Relaxed structures: P63/mmc PdTe(10-10) on P21/c La2SiO5(010)

8 cells of PdTe(10-10) on 3 of La2SiO5(010), with [1-21-1] along [10-1]; the film is strained by +0.7% and −3.5% in the plane and +2.3% along its normal. The learned potential PET-MAD placed the film on the substrate, for up to three pairs of terminations. DFT then relaxed up to 6 Å on each side of the interface, with the rest of the substrate held and the rest of the film rigid, and the same atoms of each slab alone.

The interface (60 La, 150 O, 64 Pd, 30 Si and 64 Te atoms), relaxed in r2SCAN+rVV10:
368
Lattice="-9.9737 8.7938 0 -11.0614 -8.7938 0 0 0 48" pbc="T T F"
O -11.342 -5.055 7.025
O -14.304 3.738 7.025
O -7.292 3.738 7.025
O -11.243 -7.716 7.812
O -17.047 -0.986 7.821
O -10.035 -0.985 7.821
O -3.023 -0.985 7.821
O -14.205 1.078 7.812
O -7.194 1.078 7.812
La -19.175 -0.16 7.869
La -12.163 -0.16 7.869
La -5.152 -0.16 7.869
La -17.155 -3.314 8.072
La -10.143 -3.314 8.072
La -13.105 5.48 8.072
Si -11.441 -6.148 8.179
Si -14.403 2.646 8.179
Si -7.391 2.646 8.179
O -12.309 -2.496 8.257
O -5.297 -2.496 8.257
O -8.259 6.298 8.257
O -14.807 -3.371 8.609
O -7.795 -3.371 8.609
O -10.758 5.423 8.609
O -12.781 -6.171 9.178
O -10.255 -5.662 9.237
O -15.743 2.623 9.178
O -8.732 2.623 9.178
O -13.217 3.132 9.237
O -6.206 3.132 9.237
Si -13.518 -2.683 9.327
Si -6.507 -2.683 9.327
Si -9.469 6.111 9.327
La -15.876 0.142 9.504
La -8.865 0.142 9.504
La -1.853 0.142 9.504
O -18.239 0.94 9.626
O -11.228 0.94 9.626
O -4.216 0.94 9.626
O -13.724 -1.091 9.739
O -6.712 -1.091 9.739
O -9.674 7.703 9.739
La -7.965 -5.401 10.018
La -10.927 3.392 10.018
La -3.915 3.392 10.018
O -13.166 -3.58 10.627
O -6.154 -3.58 10.627
O -9.116 5.214 10.627
O -16.744 -3.54 10.663
O -9.732 -3.54 10.663
O -12.694 5.254 10.663
La -11.536 -5.396 11.385
La -14.498 3.397 11.385
La -7.487 3.397 11.385
O -11.727 -7.795 11.546
O -17.125 -1.027 11.521
O -10.114 -1.027 11.521
O -3.102 -1.027 11.521
O -14.689 0.999 11.546
O -7.677 0.999 11.546
La -19.46 0.075 11.569
La -12.448 0.075 11.569
La -5.437 0.075 11.569
Si -16.951 -2.59 11.943
Si -9.94 -2.59 11.943
Si -12.902 6.204 11.943
O -9.344 -6.223 11.997
O -12.306 2.571 11.997
O -5.294 2.571 11.997
O -13.881 -5.602 12.261
O -16.843 3.191 12.261
O -9.831 3.191 12.261
O -11.192 -3.204 12.801
O -4.18 -3.204 12.801
O -7.142 5.589 12.801
Si -8.147 -6.167 13.105
O -15.725 -2.575 13.051
O -8.713 -2.575 13.051
Si -11.109 2.627 13.105
Si -4.097 2.627 13.105
O -11.675 6.219 13.051
O -13.364 -0.994 13.469
O -6.352 -0.994 13.469
La -15.629 -0.101 13.455
La -8.617 -0.101 13.455
La -1.605 -0.101 13.455
O -17.923 1.05 13.514
O -10.912 1.05 13.514
O -3.9 1.05 13.514
O -9.314 7.8 13.469
La -13.528 -3.422 13.675
La -6.516 -3.422 13.675
La -9.478 5.372 13.675
O -11.891 -5.212 14.415
O -8.385 -5.212 14.376
O -14.853 3.582 14.415
O -11.347 3.582 14.376
O -7.841 3.582 14.415
O -4.335 3.582 14.376
La -17.033 -3.422 15.116
La -10.022 -3.422 15.116
La -12.984 5.372 15.116
O -11.456 -7.744 15.278
O -16.87 -0.994 15.323
O -9.858 -0.994 15.323
O -2.846 -0.994 15.323
La -19.135 -0.101 15.336
La -12.123 -0.101 15.336
La -5.111 -0.101 15.336
O -14.418 1.05 15.278
O -7.406 1.05 15.278
Si -11.652 -6.167 15.686
O -12.219 -2.575 15.74
O -5.208 -2.575 15.74
Si -14.614 2.627 15.686
Si -7.603 2.627 15.686
O -8.17 6.218 15.74
O -14.698 -3.204 15.99
O -7.686 -3.204 15.99
O -10.648 5.589 15.99
O -10.387 -5.59 16.552
O -13.349 3.204 16.552
O -6.337 3.204 16.552
O -12.865 -6.218 16.802
O -15.827 2.575 16.802
O -8.816 2.575 16.802
Si -13.432 -2.627 16.856
Si -6.421 -2.627 16.856
Si -9.383 6.167 16.856
La -15.924 0.101 17.206
La -8.912 0.101 17.206
La -1.9 0.101 17.206
O -18.189 0.994 17.22
O -11.177 0.994 17.22
O -4.165 0.994 17.22
O -13.629 -1.05 17.265
O -6.617 -1.05 17.265
O -9.579 7.744 17.265
La -8.051 -5.372 17.426
La -11.013 3.422 17.426
La -4.002 3.422 17.426
O -13.194 -3.582 18.127
O -6.182 -3.582 18.127
O -9.144 5.212 18.127
O -16.7 -3.582 18.166
O -9.688 -3.582 18.166
O -12.65 5.212 18.166
La -11.557 -5.372 18.867
La -14.519 3.422 18.867
La -7.507 3.422 18.867
O -17.135 -1.05 19.028
O -10.123 -1.05 19.028
O -3.111 -1.05 19.028
O -11.721 -7.8 19.073
La -19.43 0.101 19.087
La -12.418 0.101 19.087
La -5.406 0.101 19.087
O -14.683 0.994 19.073
O -7.671 0.994 19.073
Si -16.938 -2.627 19.437
Si -9.926 -2.627 19.437
Si -12.888 6.167 19.437
O -9.36 -6.218 19.491
O -12.322 2.575 19.491
O -5.31 2.575 19.491
O -13.893 -5.59 19.741
O -16.855 3.204 19.741
O -9.843 3.204 19.741
O -11.208 -3.192 20.282
O -4.197 -3.186 20.279
O -7.15 5.59 20.287
O -11.685 6.228 20.543
Si -8.137 -6.197 20.607
O -15.743 -2.567 20.564
O -8.729 -2.577 20.556
Si -11.096 2.593 20.596
Si -4.091 2.607 20.609
O -13.375 -1.008 20.994
O -6.367 -1.012 20.976
La -15.604 -0.071 20.986
La -8.593 -0.08 20.995
La -1.589 -0.071 20.979
O -17.926 1.029 21.03
O -10.91 1.027 21.025
O -3.907 1.038 21.03
O -9.325 7.82 20.991
La -9.493 5.397 21.148
La -13.551 -3.425 21.168
La -6.536 -3.425 21.17
O -11.902 -5.176 21.91
O -8.345 -5.245 21.89
O -11.304 3.544 21.875
O -14.843 3.6 21.872
O -4.3 3.584 21.868
O -7.864 3.6 21.969
La -17.104 -3.419 22.541
La -10.076 -3.405 22.521
La -13.047 5.395 22.506
O -11.397 -7.654 22.832
O -14.301 1.13 22.785
O -7.288 1.093 22.778
O -16.803 -0.967 22.93
O -9.797 -0.987 22.932
O -2.802 -0.96 22.919
La -19.172 -0.136 22.995
La -12.134 -0.111 22.986
La -5.162 -0.148 22.962
Si -11.607 -6.06 23.233
Si -14.531 2.716 23.195
Si -7.499 2.664 23.24
O -12.302 -2.613 23.332
O -5.271 -2.617 23.305
O -10.748 5.642 23.291
O -8.225 6.193 23.322
O -7.789 -3.223 23.452
O -14.812 -3.295 23.561
O -13.258 3.412 23.944
O -10.311 -5.39 23.968
O -6.203 3.355 23.966
O -15.785 2.564 24.229
O -12.848 -6.178 24.289
Si -13.586 -2.571 24.349
O -8.691 2.461 24.326
Si -9.559 6.159 24.326
Si -6.545 -2.636 24.363
La -10.854 3.322 24.439
La -8 -5.498 24.618
La -1.848 0.205 24.642
O -10.992 1.003 24.628
O -4.045 1.071 24.553
O -9.791 7.738 24.64
O -6.783 -1.083 24.741
O -13.821 -1.018 24.685
La -15.883 0.225 24.67
O -18.054 1.04 24.661
La -8.871 0.138 24.751
La -3.978 3.263 24.752
O -9.603 5.096 25.508
O -6.446 -3.718 25.557
O -13.438 -3.48 25.719
Te -9.006 -3.5 27.416
Te -15.086 4.241 27.391
Te -12.885 -2.499 27.489
Te -16.783 -1.447 27.465
Te -7.278 1.997 27.483
Te -20.574 -0.143 27.562
Te -3.379 0.894 27.611
Te -11.243 3.033 27.696
Pd -7.436 -5.381 28.627
Pd -11.33 -4.323 28.705
Pd -15.179 -3.248 28.742
Pd -6.584 -2.679 28.696
Pd -10.412 -1.637 28.734
Pd -14.458 -0.507 28.657
Pd -18.203 0.617 28.695
Pd -4.928 2.83 28.712
Pd -8.052 6.681 28.75
Pd -12.103 -7.077 28.815
Pd -1.862 -1.039 28.774
Pd -5.776 0.106 28.753
Pd -9.666 1.129 28.753
Pd -13.586 2.273 28.767
Pd -8.819 3.875 28.751
Pd -12.736 5.009 28.767
Te -9.737 -6.23 29.812
Te -8.065 -0.729 29.844
Te -12.05 0.202 29.779
Te -15.907 1.508 29.801
Te -6.483 4.731 29.847
Te -13.65 -5.136 29.887
Te -4.276 -1.859 29.85
Te -10.324 5.819 29.854
Te -7.019 -4.047 31.143
Te -10.889 -2.951 31.147
Te -14.759 -1.826 31.159
Te -18.626 -0.739 31.161
Te -1.474 0.334 31.199
Te -5.35 1.472 31.188
Te -9.25 2.519 31.188
Te -13.138 3.635 31.161
Pd -10.184 -7.61 32.339
Pd -9.362 -4.879 32.329
Pd -4.68 -3.206 32.334
Pd -17.112 -2.671 32.343
Pd -8.537 -2.111 32.315
Pd -12.403 -0.997 32.337
Pd -16.277 0.089 32.344
Pd -7.684 0.612 32.342
Pd -15.48 2.823 32.344
Pd -6.899 3.393 32.337
Pd -10.768 4.479 32.34
Pd -9.905 7.204 32.343
Pd -13.239 -3.765 32.361
Pd -3.838 -0.475 32.353
Pd -11.596 1.732 32.37
Pd -2.994 2.28 32.367
Te -11.708 -5.686 33.61
Te -15.584 -4.587 33.61
Te -6.177 -1.29 33.61
Te -10.053 -0.19 33.61
Te -13.929 0.909 33.61
Te -17.806 2.008 33.61
Te -8.399 5.306 33.61
Te -12.275 6.405 33.61
Te -8.942 -3.488 34.797
Te -12.818 -2.389 34.797
Te -16.694 -1.29 34.797
Te -20.57 -0.191 34.797
Te -3.411 0.909 34.797
Te -7.287 2.008 34.797
Te -11.163 3.107 34.797
Te -15.04 4.206 34.797
Pd -12.125 -7.074 36.045
Pd -7.421 -5.405 36.042
Pd -11.297 -4.306 36.042
Pd -15.173 -3.207 36.042
Pd -6.594 -2.678 36.045
Pd -10.47 -1.578 36.045
Pd -1.89 -1.009 36.042
Pd -14.346 -0.479 36.045
Pd -5.766 0.091 36.042
Pd -18.223 0.62 36.045
Pd -9.642 1.19 36.042
Pd -13.518 2.289 36.042
Pd -4.94 2.819 36.045
Pd -8.816 3.918 36.045
Pd -12.692 5.017 36.045
Pd -7.987 6.686 36.042
Te -9.771 -6.241 37.239
Te -13.647 -5.142 37.239
Te -4.24 -1.844 37.239
Te -8.116 -0.745 37.239
Te -11.992 0.354 37.239
Te -15.868 1.453 37.239
Te -6.462 4.751 37.239
Te -10.338 5.85 37.239
Te -7.002 -4.05 38.585
Te -10.878 -2.951 38.585
Te -14.755 -1.851 38.585
Te -18.631 -0.752 38.585
Te -1.472 0.347 38.585
Te -5.348 1.446 38.585
Te -9.224 2.546 38.585
Te -13.1 3.645 38.585
Pd -10.182 -7.596 39.663
Pd -9.355 -4.906 39.666
Pd -13.231 -3.807 39.666
Pd -4.651 -3.199 39.663
Pd -17.107 -2.708 39.666
Pd -8.527 -2.1 39.663
Pd -12.404 -1 39.663
Pd -3.824 -0.509 39.666
Pd -16.28 0.099 39.663
Pd -7.7 0.59 39.666
Pd -11.576 1.689 39.666
Pd -2.997 2.297 39.663
Pd -15.452 2.789 39.666
Pd -6.873 3.397 39.663
Pd -10.749 4.496 39.663
Pd -9.921 7.186 39.666
Te -11.704 -5.702 40.927
Te -15.58 -4.602 40.927
Te -6.173 -1.305 40.927
Te -10.049 -0.205 40.927
Te -13.925 0.894 40.927
Te -17.802 1.993 40.927
Te -8.395 5.291 40.927
Te -12.271 6.39 40.927

The strained slab of P63/mmc PdTe(10-10) alone (64 Pd and 64 Te atoms), relaxed in r2SCAN+rVV10:
128
Lattice="-9.9737 8.7938 0 -11.0614 -8.7938 0 0 0 26.88" pbc="T T F"
Te -8.879 -3.468 6.742
Te -12.755 -2.369 6.742
Te -16.631 -1.269 6.742
Te -20.508 -0.17 6.742
Te -3.349 0.929 6.742
Te -7.225 2.028 6.742
Te -11.101 3.128 6.742
Te -14.977 4.227 6.742
Pd -12.051 -7.057 7.979
Pd -7.363 -5.374 7.98
Pd -11.239 -4.275 7.98
Pd -15.115 -3.176 7.98
Pd -6.52 -2.66 7.979
Pd -10.396 -1.561 7.979
Pd -1.832 -0.977 7.98
Pd -14.272 -0.462 7.979
Pd -5.709 0.122 7.98
Pd -18.148 0.637 7.979
Pd -9.585 1.221 7.98
Pd -13.461 2.321 7.98
Pd -4.865 2.836 7.979
Pd -8.741 3.935 7.979
Pd -12.618 5.034 7.979
Pd -7.93 6.718 7.98
Te -9.707 -6.214 9.065
Te -13.583 -5.115 9.065
Te -4.176 -1.817 9.065
Te -8.052 -0.718 9.065
Te -11.928 0.381 9.065
Te -15.804 1.48 9.065
Te -6.398 4.778 9.065
Te -10.274 5.877 9.065
Te -6.943 -4.012 10.412
Te -10.819 -2.913 10.412
Te -14.695 -1.814 10.412
Te -18.571 -0.714 10.412
Te -1.412 0.385 10.412
Te -5.289 1.484 10.412
Te -9.165 2.583 10.412
Te -13.041 3.683 10.412
Pd -10.125 -7.576 11.585
Pd -9.294 -4.843 11.582
Pd -13.17 -3.744 11.582
Pd -4.594 -3.179 11.585
Pd -17.046 -2.645 11.582
Pd -8.47 -2.079 11.585
Pd -12.346 -0.98 11.585
Pd -3.763 -0.446 11.582
Pd -16.222 0.119 11.585
Pd -7.639 0.653 11.582
Pd -11.516 1.752 11.582
Pd -2.939 2.317 11.585
Pd -15.392 2.851 11.582
Pd -6.815 3.417 11.585
Pd -10.692 4.516 11.585
Pd -9.861 7.248 11.582
Te -11.646 -5.657 12.847
Te -15.522 -4.558 12.847
Te -6.116 -1.261 12.847
Te -9.992 -0.161 12.847
Te -13.868 0.938 12.847
Te -17.744 2.037 12.847
Te -8.337 5.335 12.847
Te -12.213 6.434 12.847
Te -8.88 -3.459 14.034
Te -12.756 -2.36 14.034
Te -16.632 -1.261 14.034
Te -20.508 -0.162 14.034
Te -3.35 0.938 14.034
Te -7.226 2.037 14.034
Te -11.102 3.136 14.034
Te -14.978 4.235 14.034
Pd -12.063 -7.045 15.282
Pd -7.359 -5.377 15.279
Pd -11.235 -4.277 15.279
Pd -15.111 -3.178 15.279
Pd -6.533 -2.649 15.282
Pd -10.409 -1.549 15.282
Pd -1.828 -0.98 15.279
Pd -14.285 -0.45 15.282
Pd -5.704 0.12 15.279
Pd -18.161 0.649 15.282
Pd -9.58 1.219 15.279
Pd -13.456 2.318 15.279
Pd -4.878 2.848 15.282
Pd -8.754 3.947 15.282
Pd -12.63 5.046 15.282
Pd -7.926 6.715 15.279
Te -9.709 -6.212 16.477
Te -13.585 -5.113 16.477
Te -4.178 -1.815 16.477
Te -8.054 -0.716 16.477
Te -11.931 0.383 16.477
Te -15.807 1.482 16.477
Te -6.4 4.78 16.477
Te -10.276 5.879 16.477
Te -6.941 -4.021 17.822
Te -10.817 -2.922 17.822
Te -14.693 -1.822 17.822
Te -18.569 -0.723 17.822
Te -1.41 0.376 17.822
Te -5.286 1.475 17.822
Te -9.162 2.575 17.822
Te -13.038 3.674 17.822
Pd -10.12 -7.567 18.9
Pd -9.293 -4.877 18.904
Pd -13.169 -3.778 18.904
Pd -4.59 -3.17 18.9
Pd -17.045 -2.679 18.904
Pd -8.466 -2.071 18.9
Pd -12.342 -0.971 18.9
Pd -3.762 -0.48 18.904
Pd -16.218 0.128 18.9
Pd -7.638 0.619 18.904
Pd -11.514 1.718 18.904
Pd -2.935 2.326 18.9
Pd -15.39 2.818 18.904
Pd -6.811 3.426 18.9
Pd -10.687 4.525 18.9
Pd -9.86 7.215 18.904
Te -11.642 -5.673 20.164
Te -15.518 -4.573 20.164
Te -6.111 -1.276 20.164
Te -9.988 -0.176 20.164
Te -13.864 0.923 20.164
Te -17.74 2.022 20.164
Te -8.333 5.32 20.164
Te -12.209 6.419 20.164
